Relaxed structures from a DFT study of these cases:
- HfCl4 adsorbed on a full inhibitor layer of trimethoxy(phenyl)silane (bound by SiPh(OMe)3 + H* → SiC8H11O2* + CH4O; 2.1 per nm²) on amorphous SiO2 with 4.1 OH per nm²
- the reaction O-H* + HfCl4 → O-HfCl3* + HCl at a full inhibitor layer of trimethoxy(phenyl)silane (bound by SiPh(OMe)3 + H* → SiC8H11O2* + CH4O; 2.1 per nm²) on amorphous SiO2 with 4.1 OH per nm²
- the reaction O-[C8H11O2Si]* + HfCl4 → O-HfCl3* + [C8H11O2Si]Cl at a full inhibitor layer of trimethoxy(phenyl)silane (bound by SiPh(OMe)3 + H* → SiC8H11O2* + CH4O; 2.1 per nm²) on amorphous SiO2 with 4.1 OH per nm²
- HfCl4 adsorbed on a full inhibitor layer of trimethoxy(phenyl)silane (bound by SiPh(OMe)3 + H* → SiC8H11O2* + CH4O; 2.1 per nm²), less one molecule per cell, on amorphous SiO2 with 4.1 OH per nm²
- the reaction O-H* + HfCl4 → O-HfCl3* + HCl at a full inhibitor layer of trimethoxy(phenyl)silane (bound by SiPh(OMe)3 + H* → SiC8H11O2* + CH4O; 2.1 per nm²), less one molecule per cell, on amorphous SiO2 with 4.1 OH per nm²
- the reaction O-[C8H11O2Si]* + HfCl4 → O-HfCl3* + [C8H11O2Si]Cl at a full inhibitor layer of trimethoxy(phenyl)silane (bound by SiPh(OMe)3 + H* → SiC8H11O2* + CH4O; 2.1 per nm²), less one molecule per cell, on amorphous SiO2 with 4.1 OH per nm²

They can include metastable forms and reference structures, such as a clean host or a free molecule. Learned potentials proposed many of the starting structures, and made any amorphous part.

A slab (C24Cl3H41HfO66Si32), relaxed in r2SCAN+rVV10 with the first 34 atoms held:
167
Lattice="12.0481 0 0 -0.1842 12.0409 0 0 0 30" pbc="T T F"
H 6.495 8.504 6
H 1.397 2.37 6.221
H 5.891 4.253 6.189
H 11.44 11.547 6.236
O 0.269 11.591 6.618
O 0.771 2.226 6.933
O 8.161 3.645 7.092
H 10.633 4.226 7.212
Si 6.606 3.958 7.436
Si 6.571 8.685 7.449
Si 0.771 0.764 7.654
O 7.192 10.182 7.744
H 2.94 4.14 7.884
Si 9.444 3.98 8.027
O 5.941 2.668 8.148
O 7.549 7.546 8.092
O 5.076 8.57 8.086
O 2.237 0.405 8.21
O 6.488 5.182 8.481
O 9.145 0.083 8.704
O 11.695 0.874 8.784
O 9.067 5.368 8.81
O 3.884 10.753 8.875
O 9.703 2.679 8.951
Si 7.654 6.183 8.968
Si 7.948 10.878 9.001
Si 3.326 0.06 9.346
Si 10.2 1.178 9.301
Si 4.285 9.267 9.312
O 8.806 9.659 9.647
O 2.968 8.441 9.835
O 6.863 11.426 10.101
O 5.329 9.28 10.562
O 2.308 11.819 10.685
Si 3.021 4.296 9.327
O 3.037 5.892 9.456
O 4.47 1.161 9.657
Si 5.36 2.51 9.655
O 4.384 3.741 9.995
O 1.807 3.596 10.142
O 7.323 6.447 10.527
Si 2.853 7.02 10.564
O 6.559 2.613 10.741
O 10.362 1.111 10.905
O 1.397 6.779 11.243
Si 9.177 9.477 11.224
O 10.65 10.031 11.511
O 11.744 3.299 11.557
O 4.124 7.037 11.585
O 9.05 3.182 11.746
Si 1.313 3.322 11.663
Si 7.088 11.506 11.704
O 9.002 7.965 11.756
Si 10.467 2.382 11.922
Si 4.974 8.398 11.922
O 7.962 0.871 12.046
Si 7.614 2.447 11.953
Si 7.671 7.06 11.976
Si 2.001 0.288 12.138
O 8.13 10.344 12.107
O 1.963 1.926 12.213
O 0.315 11.818 12.374
O 6.405 7.937 12.523
O 1.744 4.591 12.62
Si 1.184 6.13 12.718
O 5.832 11.362 12.709
Si 11.373 10.64 12.825
O 4.008 9.264 12.876
O 7.972 5.918 13.068
O 11.73 6.075 13.336
O 2.752 11.618 13.255
O 10.757 1.859 13.415
O 7.02 2.839 13.404
O 0.161 9.383 13.406
H 5.246 5.677 13.691
O 1.918 7.238 13.667
O 10.268 11.312 13.829
Si 3.373 10.289 13.96
H 7.893 10.301 14.25
H 3.594 5.616 14.358
Si 1.121 8.503 14.369
Si 5.934 11.365 14.366
Si 10.231 0.767 14.481
O 9.295 4.175 14.523
Si 8.604 5.642 14.53
C 4.648 5.538 14.592
H 2.946 3.311 14.67
O 8.7 1.164 14.799
Si 7.303 1.987 14.775
O 6.156 0.849 14.879
Si 11.323 6.448 14.883
O 9.742 6.756 14.882
O 2.284 9.5 14.875
O 7.17 10.459 14.868
O 4.557 10.753 14.944
H 4.85 4.545 15.005
H 1.337 2.812 15.227
H 9.991 4.031 15.177
O 0.125 7.736 15.398
C 2.301 3.221 15.542
O 4.957 6.569 15.549
H 9.929 9.295 15.627
O 7.487 5.747 15.677
O 11.075 0.866 15.846
O 11.626 5.199 15.875
O 7.096 2.991 16.014
O 2.16 4.522 16.138
H 2.748 2.533 16.261
O 11.538 10.351 16.373
Si 6.245 6.346 16.497
O 1.429 0.246 16.594
C 10.29 9.681 16.579
Si 11.728 11.907 16.833
Si 0.796 4.895 16.944
H 4.932 9.006 16.867
H 3.422 0.065 17.006
H 2.846 7.127 17.024
H 9.528 10.345 17.002
H 2.311 10.598 17.173
H 10.442 8.844 17.263
C 2.294 11.677 17.342
C 6.633 7.835 17.482
C 5.786 8.948 17.533
O 5.899 5.09 17.605
O 0.253 3.635 17.82
Hf 6.82 3.032 17.903
C 2.192 7.225 17.887
C 1.133 6.327 18.063
Cl 7.776 0.912 18.198
H 8.427 6.943 18.291
C 7.755 7.796 18.321
H 3.98 5.071 18.406
C 6.041 9.983 18.422
H 5.392 10.852 18.448
H 2.178 11.873 18.414
H 10.617 2.029 18.534
C 11.373 0.015 18.597
H 1.431 2.114 18.573
Cl 4.682 2.33 18.631
C 4.959 5.472 18.656
H 4.918 6.556 18.735
H 3.272 8.9 18.687
C 1.131 3.129 18.832
C 2.435 8.225 18.822
H 2.033 3.742 18.934
H 11.824 10.039 19.02
C 10.792 1.157 19.153
Cl 8.414 4.192 19.225
C 0.312 6.477 19.19
C 8.008 8.833 19.208
C 7.144 9.918 19.269
H 11.537 5.786 19.35
C 11.387 10.944 19.428
H 5.314 5.063 19.601
H 0.605 3.117 19.786
H 8.883 8.801 19.847
C 1.62 8.35 19.941
H 7.344 10.728 19.959
C 0.55 7.481 20.12
C 10.426 1.193 20.493
H 1.816 9.13 20.668
C 11.027 10.976 20.769
H 9.962 2.085 20.897
H -0.09 7.574 20.99
C 10.635 0.084 21.303
H 11.19 10.106 21.396
H 10.347 0.111 22.348

A slab (C24H42O66Si32), relaxed in r2SCAN+rVV10 with the first 34 atoms held:
164
Lattice="12.0481 0 0 -0.1842 12.0409 0 0 0 30" pbc="T T F"
H 6.495 8.504 6
H 1.397 2.37 6.221
H 5.891 4.253 6.189
H 11.44 11.547 6.236
O 0.269 11.591 6.618
O 0.771 2.226 6.933
O 8.161 3.645 7.092
H 10.633 4.226 7.212
Si 6.606 3.958 7.436
Si 6.571 8.685 7.449
Si 0.771 0.764 7.654
O 7.192 10.182 7.744
H 2.94 4.14 7.884
Si 9.444 3.98 8.027
O 5.941 2.668 8.148
O 7.549 7.546 8.092
O 5.076 8.57 8.086
O 2.237 0.405 8.21
O 6.488 5.182 8.481
O 9.145 0.083 8.704
O 11.695 0.874 8.784
O 9.067 5.368 8.81
O 3.884 10.753 8.875
O 9.703 2.679 8.951
Si 7.654 6.183 8.968
Si 7.948 10.878 9.001
Si 3.326 0.06 9.346
Si 10.2 1.178 9.301
Si 4.285 9.267 9.312
O 8.806 9.659 9.647
O 2.968 8.441 9.835
O 6.863 11.426 10.101
O 5.329 9.28 10.562
O 2.308 11.819 10.685
Si 3.021 4.296 9.331
O 3.028 5.891 9.467
O 4.475 1.161 9.662
Si 5.368 2.511 9.664
O 4.387 3.74 9.997
O 1.805 3.597 10.146
O 7.326 6.448 10.529
Si 2.853 7.025 10.574
O 6.561 2.621 10.774
O 10.337 1.072 10.901
Si 9.195 9.476 11.216
O 1.403 6.798 11.264
O 11.737 3.241 11.545
O 10.671 10.027 11.48
O 4.135 7.039 11.581
Si 1.305 3.316 11.663
O 9.02 7.964 11.735
Si 7.091 11.478 11.708
Si 10.49 2.303 11.938
O 9.068 3.144 11.859
Si 4.972 8.405 11.926
O 7.966 0.846 12.036
Si 7.599 2.408 11.999
Si 7.669 7.092 11.969
Si 2 0.295 12.134
O 8.154 10.34 12.106
O 1.98 1.932 12.213
O 0.302 11.848 12.336
O 6.418 7.984 12.505
O 1.674 4.591 12.624
Si 1.147 6.14 12.729
O 5.849 11.34 12.729
Si 11.415 10.622 12.786
O 3.978 9.271 12.854
O 7.97 5.981 13.085
H 4.271 5.326 13.281
O 11.676 6.165 13.308
O 0.276 9.391 13.299
O 2.723 11.618 13.269
O 10.779 1.792 13.429
O 7.052 2.768 13.477
H 9.3 3.857 13.572
O 1.915 7.192 13.715
O 10.334 11.238 13.845
Si 3.362 10.285 13.955
Si 1.134 8.496 14.343
C 4.386 5.189 14.355
H 7.937 10.264 14.361
Si 5.946 11.308 14.39
Si 10.283 0.686 14.506
O 9.309 4.208 14.474
H 4.994 4.297 14.537
Si 8.592 5.659 14.545
O 8.735 1.041 14.796
H 1.066 3.079 14.794
H 3.411 5.047 14.821
O 6.202 0.772 14.949
Si 7.35 1.901 14.856
O 5.004 6.369 14.887
Si 11.322 6.494 14.891
O 2.281 9.495 14.886
O 7.14 10.353 14.892
O 4.541 10.741 14.936
O 9.724 6.742 14.983
H 2.794 2.794 15.112
O 0.05 7.858 15.361
C 1.801 2.824 15.564
O 7.455 5.601 15.688
O 11.148 0.801 15.848
O 11.83 5.282 15.791
H 1.553 1.843 15.969
H 7.354 3.77 16.078
O 7.206 2.817 16.159
Si 6 6.238 16.157
O 1.814 3.792 16.609
H 4.223 8.475 16.719
H 1.779 11.127 16.662
O 11.108 10.531 16.942
H 9.538 3.21 17.037
C 6.269 7.85 16.983
Si 0.497 4.595 17.098
O 5.329 5.145 17.155
C 5.179 8.703 17.18
Si 11.438 0.081 17.292
H 8.495 0.385 17.369
H 2.867 0.452 17.353
H 8.363 7.547 17.406
H 9.822 4.906 17.469
H 3.004 6.177 17.524
C 1.888 11.767 17.54
C 7.498 8.185 17.567
O 11.438 3.597 17.739
C 10.041 3.867 17.744
H 10.681 8.682 17.717
O 0.875 0.426 17.849
H 0.325 9.172 17.875
C 11.34 9.525 17.924
C 5.304 9.845 17.959
H 4.452 10.501 18.099
C 8.885 0.747 18.315
C 1.024 5.875 18.322
C 2.285 6.482 18.279
C 7.624 9.326 18.347
H 6.621 4.108 18.405
H 2.171 11.141 18.391
C 5.783 4.81 18.458
C 10.258 0.689 18.576
C 6.521 10.146 18.556
H 9.652 3.677 18.746
H 8.578 9.583 18.793
H 11.139 9.892 18.937
H 6.946 1.354 19.004
H 4.957 4.334 18.986
H 6.091 5.703 19.012
C 8.001 1.283 19.244
C 2.644 7.441 19.22
H 3.631 7.888 19.184
H 6.619 11.025 19.178
C 0.135 6.263 19.333
H 11.21 5.788 19.407
C 10.718 1.161 19.812
H 11.782 1.149 20.021
C 1.744 7.821 20.209
C 0.486 7.232 20.265
C 8.474 1.74 20.468
C 9.835 1.671 20.754
H 2.027 8.569 20.941
H 11.833 7.517 21.041
H 7.786 2.156 21.196
H 10.208 2.032 21.706

A slab (C24Cl4H42HfO66Si32), relaxed in r2SCAN+rVV10 with the first 34 atoms held:
169
Lattice="12.0481 0 0 -0.1842 12.0409 0 0 0 30" pbc="T T F"
H 6.495 8.504 6
H 1.397 2.37 6.221
H 5.891 4.253 6.189
H 11.44 11.547 6.236
O 0.269 11.591 6.618
O 0.771 2.226 6.933
O 8.161 3.645 7.092
H 10.633 4.226 7.212
Si 6.606 3.958 7.436
Si 6.571 8.685 7.449
Si 0.771 0.764 7.654
O 7.192 10.182 7.744
H 2.94 4.14 7.884
Si 9.444 3.98 8.027
O 5.941 2.668 8.148
O 7.549 7.546 8.092
O 5.076 8.57 8.086
O 2.237 0.405 8.21
O 6.488 5.182 8.481
O 9.145 0.083 8.704
O 11.695 0.874 8.784
O 9.067 5.368 8.81
O 3.884 10.753 8.875
O 9.703 2.679 8.951
Si 7.654 6.183 8.968
Si 7.948 10.878 9.001
Si 3.326 0.06 9.346
Si 10.2 1.178 9.301
Si 4.285 9.267 9.312
O 8.806 9.659 9.647
O 2.968 8.441 9.835
O 6.863 11.426 10.101
O 5.329 9.28 10.562
O 2.308 11.819 10.685
Si 2.998 4.279 9.333
O 2.948 5.872 9.492
O 4.477 1.165 9.666
Si 5.371 2.521 9.684
O 4.383 3.753 9.986
O 1.799 3.518 10.123
O 7.282 6.454 10.513
Si 2.826 7.025 10.587
O 10.32 1.074 10.902
O 6.506 2.634 10.877
Si 9.213 9.462 11.207
O 1.391 6.829 11.319
O 10.708 9.953 11.464
O 11.73 3.23 11.571
O 4.132 7.021 11.568
Si 1.3 3.282 11.651
O 8.985 7.956 11.714
Si 7.105 11.465 11.704
O 9.044 3.151 11.81
Si 10.453 2.317 11.945
Si 7.618 7.11 11.939
Si 4.938 8.404 11.905
Si 1.999 0.274 12.136
O 7.912 0.844 12.084
Si 7.61 2.423 12.065
O 8.202 10.358 12.111
O 1.961 1.904 12.233
O 0.32 11.779 12.323
O 6.391 8.033 12.493
O 1.728 4.57 12.564
O 5.869 11.229 12.723
Si 1.175 6.096 12.762
O 3.921 9.244 12.829
Si 11.472 10.525 12.771
O 7.86 6.023 13.088
O 0.329 9.283 13.261
O 2.729 11.599 13.271
O 10.71 1.752 13.421
O 11.726 6.05 13.387
O 7.249 2.724 13.643
O 1.961 7.119 13.767
O 10.42 11.133 13.85
Si 3.316 10.243 13.951
H 7.804 10.027 14.175
Si 1.154 8.425 14.367
Si 5.914 11.214 14.366
Si 10.382 0.583 14.496
H 7.838 4.216 14.632
Si 8.209 6.315 14.659
O 9.686 6.963 14.743
O 8.816 0.778 14.844
O 7.104 10.158 14.837
O 6.262 0.652 14.926
Si 7.487 1.699 14.948
Si 11.218 6.508 14.893
O 2.278 9.448 14.905
O 4.527 10.655 14.919
H 1.937 4.481 14.976
H 0.946 3.021 15.251
O 8.169 4.831 15.309
O 7.206 7.372 15.344
H 5.382 3.829 15.36
O 0.071 7.79 15.379
H 2.486 0.663 15.61
H 2.657 3.058 15.735
C 1.748 3.647 15.656
H 4.239 5.137 15.711
O 11.335 0.793 15.752
O 11.343 5.333 15.953
C 5.006 4.489 16.143
O 7.399 2.482 16.33
H 7.772 3.365 16.451
H 5.828 5.11 16.506
C 2.623 0.659 16.697
Hf 7.357 8.746 16.735
Cl 9.54 9.479 16.737
O 0.17 10.755 16.819
H 3.41 1.369 16.948
O 1.43 4.147 16.946
H 2.748 11.696 17.002
Si 0.019 0.289 17.127
O 4.444 3.691 17.173
Si -0.071 4.637 17.302
H 3.255 6.155 17.293
O 1.431 1.061 17.367
O 11.018 3.362 17.62
H 0.663 8.91 17.564
H 8.965 12.038 17.645
H 2.965 8.553 17.736
Cl 5.905 10.37 17.656
H 9.249 4.461 17.874
C 0.591 9.94 17.909
H 10.441 7.082 18.023
H 9.16 2.712 18.177
C 3.59 6.567 18.238
C 9.778 3.597 18.293
H 1.567 10.264 18.288
Cl 7.442 7.261 18.525
C 3.395 7.915 18.498
C 9.628 0.27 18.579
C 11.005 0.52 18.617
C -0.037 5.786 18.739
H -0.13 9.976 18.729
Si 4.57 3.979 18.769
C 11.114 6.853 18.843
H 4.683 1.196 19.157
C 4.19 5.732 19.187
Cl 6.52 3.593 19.363
H 9.944 3.778 19.358
H 2.944 1.016 19.473
O 3.609 2.95 19.563
H 7.777 0.203 19.659
C 8.842 0.393 19.718
C 3.758 8.444 19.73
C 11.57 0.918 19.834
C 3.846 1.559 19.759
H 1.504 4.684 19.775
C 0.808 5.515 19.825
H 0.58 1.15 19.881
H 3.611 9.499 19.933
C 11.059 7.634 19.991
H 10.347 8.45 20.055
C 4.556 6.281 20.419
C 4.325 7.622 20.697
H 4.066 1.378 20.812
C 9.423 0.782 20.919
C 10.787 1.051 20.974
C 0.768 6.305 20.965
C 11.918 7.365 21.049
H 5.042 5.659 21.164
H 4.61 8.033 21.659
H 8.812 0.889 21.807
H 1.439 6.095 21.79
H 11.239 1.372 21.905
H 11.884 7.977 21.943

A slab (C16Cl3H31HfO64Si31), relaxed in r2SCAN+rVV10 with the first 34 atoms held:
146
Lattice="12.0481 0 0 -0.1842 12.0409 0 0 0 30" pbc="T T F"
H 6.495 8.504 6
H 1.397 2.37 6.221
H 5.891 4.253 6.189
H 11.44 11.547 6.236
O 0.269 11.591 6.618
O 0.771 2.226 6.933
O 8.161 3.645 7.092
H 10.633 4.226 7.212
Si 6.606 3.958 7.436
Si 6.571 8.685 7.449
Si 0.771 0.764 7.654
O 7.192 10.182 7.744
H 2.94 4.14 7.884
Si 9.444 3.98 8.027
O 5.941 2.668 8.148
O 7.549 7.546 8.092
O 5.076 8.57 8.086
O 2.237 0.405 8.21
O 6.488 5.182 8.481
O 9.145 0.083 8.704
O 11.695 0.874 8.784
O 9.067 5.368 8.81
O 3.884 10.753 8.875
O 9.703 2.679 8.951
Si 7.654 6.183 8.968
Si 7.948 10.878 9.001
Si 3.326 0.06 9.346
Si 10.2 1.178 9.301
Si 4.285 9.267 9.312
O 8.806 9.659 9.647
O 2.968 8.441 9.835
O 6.863 11.426 10.101
O 5.329 9.28 10.562
O 2.308 11.819 10.685
Si 3.005 4.284 9.33
O 2.984 5.88 9.463
O 4.477 1.163 9.664
Si 5.369 2.518 9.681
O 4.384 3.751 9.987
O 1.803 3.551 10.138
O 7.319 6.447 10.523
Si 2.835 7.017 10.571
O 10.311 1.078 10.903
O 6.506 2.628 10.866
Si 9.204 9.487 11.211
O 1.392 6.793 11.276
O 10.68 10.027 11.464
O 11.732 3.221 11.554
O 4.134 7.011 11.561
Si 1.3 3.284 11.661
O 9.015 7.98 11.726
Si 7.089 11.484 11.705
O 9.034 3.162 11.799
Si 10.443 2.329 11.937
Si 7.666 7.104 11.947
Si 4.953 8.385 11.9
Si 2 0.278 12.136
O 7.915 0.852 12.093
Si 7.602 2.432 12.06
O 8.159 10.348 12.117
O 1.982 1.91 12.229
O 0.307 11.827 12.327
O 6.404 7.99 12.484
O 1.7 4.559 12.604
Si 1.135 6.088 12.724
O 5.839 11.276 12.714
O 3.952 9.228 12.838
Si 11.443 10.586 12.778
O 7.992 6.032 13.093
O 11.658 6.066 13.29
O 0.287 9.334 13.259
O 2.715 11.575 13.264
O 10.687 1.793 13.423
O 7.193 2.753 13.618
O 1.89 7.124 13.733
Si 3.309 10.221 13.944
O 10.389 11.193 13.853
H 7.694 10.007 14.045
Si 1.09 8.43 14.342
Si 5.882 11.273 14.359
Si 10.352 0.639 14.51
H 7.081 4.435 14.677
Si 8.171 6.292 14.698
O 7.134 10.271 14.798
O 6.228 0.704 14.934
O 8.792 0.862 14.874
Si 7.448 1.766 14.947
Si 11.323 6.344 14.886
O 2.261 9.41 14.871
O 4.513 10.667 14.913
O 9.733 6.386 15.078
O 7.464 7.652 15.172
H 2.162 3.355 15.324
H 2.832 5.005 15.333
O -0.036 7.778 15.305
O 7.452 5.001 15.371
H 2.977 1.091 15.545
O 11.302 0.844 15.767
O 11.962 5.179 15.767
C 2.704 4.092 15.922
H 3.688 3.693 16.168
O 7.36 2.576 16.317
H 7.522 3.533 16.332
C 2.861 0.873 16.611
Hf 7.534 8.931 16.646
O 0.442 10.87 16.629
Cl 9.726 9.605 16.74
H 2.858 11.849 16.769
Si 0.224 0.374 17
O 1.576 1.269 17.07
H 9.777 4.302 17.128
O 2.03 4.371 17.138
H 3.609 1.441 17.164
Si 0.469 4.77 17.266
H 0.55 9.014 17.509
H 2.084 9.911 17.465
C 1.006 9.998 17.613
Cl 6.048 10.486 17.635
O 11.613 3.496 17.724
H 9.402 0.172 17.753
H 9.739 2.681 17.843
C 10.209 3.659 17.905
H 10.26 6.531 18.133
Cl 7.457 7.301 18.327
C 0.323 6.175 18.46
C 11.359 0.506 18.598
H 0.81 10.356 18.627
C 9.972 0.324 18.663
C 11.144 6.809 18.699
H 9.995 4.095 18.885
H 2.396 6.121 19.034
C 1.434 6.591 19.206
C 11.024 7.807 19.658
C 0.002 0.735 19.793
H 1.072 0.913 19.766
H 10.065 8.285 19.822
H 8.223 0.218 19.9
C 9.298 0.355 19.877
C 1.318 7.589 20.165
C 0.087 8.192 20.398
H 2.189 7.896 20.732
C 11.381 0.766 21.011
C 10.005 0.57 21.055
H -0.005 8.972 21.146
H 11.931 0.949 21.926
H 9.483 0.595 22.004

A molecule (C8ClH11O2Si), relaxed in r2SCAN+rVV10:
23
C8ClH11O2Si
Si 0.65 -0.976 -0.125
C 0.392 1.622 0.988
C -0.098 2.921 1.034
C -0.89 3.401 -0.002
C -1.192 2.58 -1.082
C -0.708 1.28 -1.124
C 0.093 0.781 -0.09
H 1.027 1.264 1.792
H 0.143 3.56 1.875
H -1.268 4.416 0.031
H -1.803 2.956 -1.894
H -0.944 0.647 -1.972
C 1.009 -2.799 -2.063
O 0.701 -1.467 -1.664
H 2.04 -3.049 -1.8
H 0.333 -3.513 -1.588
H 0.893 -2.856 -3.144
C -0.585 -1.92 2.076
O -0.33 -1.995 0.68
H -1.27 -2.726 2.333
H 0.339 -2.039 2.648
H -1.049 -0.964 2.338
Cl 2.517 -1.122 0.754

A slab (C16Cl4H32HfO64Si31), relaxed in r2SCAN+rVV10 with the first 34 atoms held:
148
Lattice="12.0481 0 0 -0.1842 12.0409 0 0 0 27.5" pbc="T T F"
H 6.495 8.504 6
H 1.397 2.37 6.221
H 5.891 4.253 6.189
H 11.44 11.547 6.235
O 0.269 11.591 6.618
O 0.771 2.226 6.933
O 8.161 3.645 7.092
H 10.633 4.226 7.212
Si 6.606 3.958 7.436
Si 6.571 8.685 7.449
Si 0.771 0.764 7.654
O 7.192 10.182 7.743
H 2.94 4.14 7.884
Si 9.444 3.98 8.027
O 5.941 2.668 8.148
O 7.549 7.546 8.092
O 5.076 8.57 8.086
O 2.237 0.405 8.21
O 6.488 5.182 8.481
O 9.145 0.083 8.704
O 11.695 0.874 8.784
O 9.067 5.368 8.81
O 3.884 10.753 8.875
O 9.703 2.679 8.951
Si 7.654 6.183 8.968
Si 7.948 10.878 9
Si 3.326 0.06 9.347
Si 10.2 1.178 9.301
Si 4.285 9.267 9.312
O 8.806 9.659 9.647
O 2.968 8.441 9.835
O 6.863 11.426 10.101
O 5.329 9.28 10.562
O 2.308 11.819 10.685
Si 3.017 4.299 9.33
O 3.033 5.893 9.466
O 4.472 1.162 9.659
Si 5.366 2.51 9.669
O 4.378 3.737 9.997
O 1.793 3.616 10.15
O 7.312 6.461 10.517
Si 2.857 7.025 10.573
O 6.527 2.611 10.811
O 10.342 1.092 10.905
Si 9.187 9.477 11.213
O 1.401 6.797 11.255
O 10.669 10.033 11.444
O 11.714 3.259 11.552
O 4.129 7.037 11.59
Si 1.277 3.323 11.658
O 9.017 7.968 11.738
Si 7.091 11.487 11.708
O 9.032 3.159 11.795
Si 10.442 2.347 11.936
Si 4.976 8.4 11.928
O 7.972 0.848 12.049
Si 7.599 2.417 12.018
Si 7.677 7.074 11.96
Si 2.01 0.307 12.129
O 8.153 10.344 12.107
O 1.972 1.947 12.212
O 0.309 11.865 12.325
O 6.414 7.947 12.518
O 1.629 4.593 12.64
Si 1.123 6.15 12.718
Si 11.437 10.618 12.732
O 5.841 11.348 12.721
O 3.99 9.274 12.858
O 8.016 5.917 13.017
O 0.31 9.386 13.216
H 3.815 4.841 13.326
H 5.585 4.823 13.261
O 11.649 6.21 13.285
O 2.736 11.636 13.263
O 10.748 1.8 13.426
O 7.075 2.737 13.514
O 1.904 7.176 13.719
O 10.362 11.215 13.816
C 4.719 4.795 13.925
Si 3.367 10.296 13.956
Si 1.145 8.511 14.297
H 7.924 10.247 14.342
Si 5.938 11.302 14.383
Si 10.267 0.651 14.45
H 4.734 3.849 14.478
Si 8.53 5.728 14.54
O 9.22 4.271 14.635
O 8.751 0.982 14.837
H 1.881 2.273 14.798
O 4.724 5.913 14.809
Si 11.261 6.599 14.84
Si 7.378 1.869 14.884
O 9.673 6.842 14.91
O 2.271 9.507 14.858
O 7.117 10.317 14.859
O 4.542 10.737 14.944
O 6.203 0.763 14.951
H 2.002 3.987 15.243
O 0.02 7.941 15.315
H 9.408 3.947 15.537
C 1.793 2.983 15.617
O 7.323 5.963 15.567
O 11.21 0.744 15.812
O 11.792 5.435 15.809
H 11.724 1.62 15.913
Si 5.775 6.028 16.043
O 0.447 2.91 16.128
O 7.412 2.756 16.212
H 2.496 2.716 16.405
H 6.723 3.409 16.463
Cl 9.757 10.14 16.701
Si 11.813 4.222 16.869
H 3.248 7.271 16.875
O 5.675 4.656 16.968
C 5.386 7.565 16.958
Cl 1.626 11.935 16.965
O 10.292 3.703 17.134
C 4.054 7.91 17.225
H 7.438 8.195 17.177
H 3.629 4.695 17.409
C 6.401 8.424 17.397
Hf 11.448 11.481 17.608
C 4.585 4.421 17.863
C 3.745 9.075 17.913
H 8.946 5.036 17.993
H 0.501 6.853 18.009
H 4.57 3.359 18.107
H 2.711 9.34 18.098
C 6.093 9.594 18.078
C 9.453 4.097 18.232
C 0.737 4.728 18.341
C 4.766 9.917 18.338
H 8.714 3.314 18.37
H 6.89 10.26 18.388
C 0.931 6.084 18.644
H 4.715 5.003 18.777
H 4.522 10.837 18.858
H 1.193 2.708 18.955
Cl 10.805 1.05 19.058
H 10.045 4.219 19.14
C 1.323 3.763 19.174
Cl 0.056 9.855 19.176
C 1.682 6.463 19.75
H 1.824 7.514 19.968
C 2.072 4.143 20.279
C 2.25 5.492 20.567
H 2.517 3.387 20.915
H 2.837 5.788 21.428
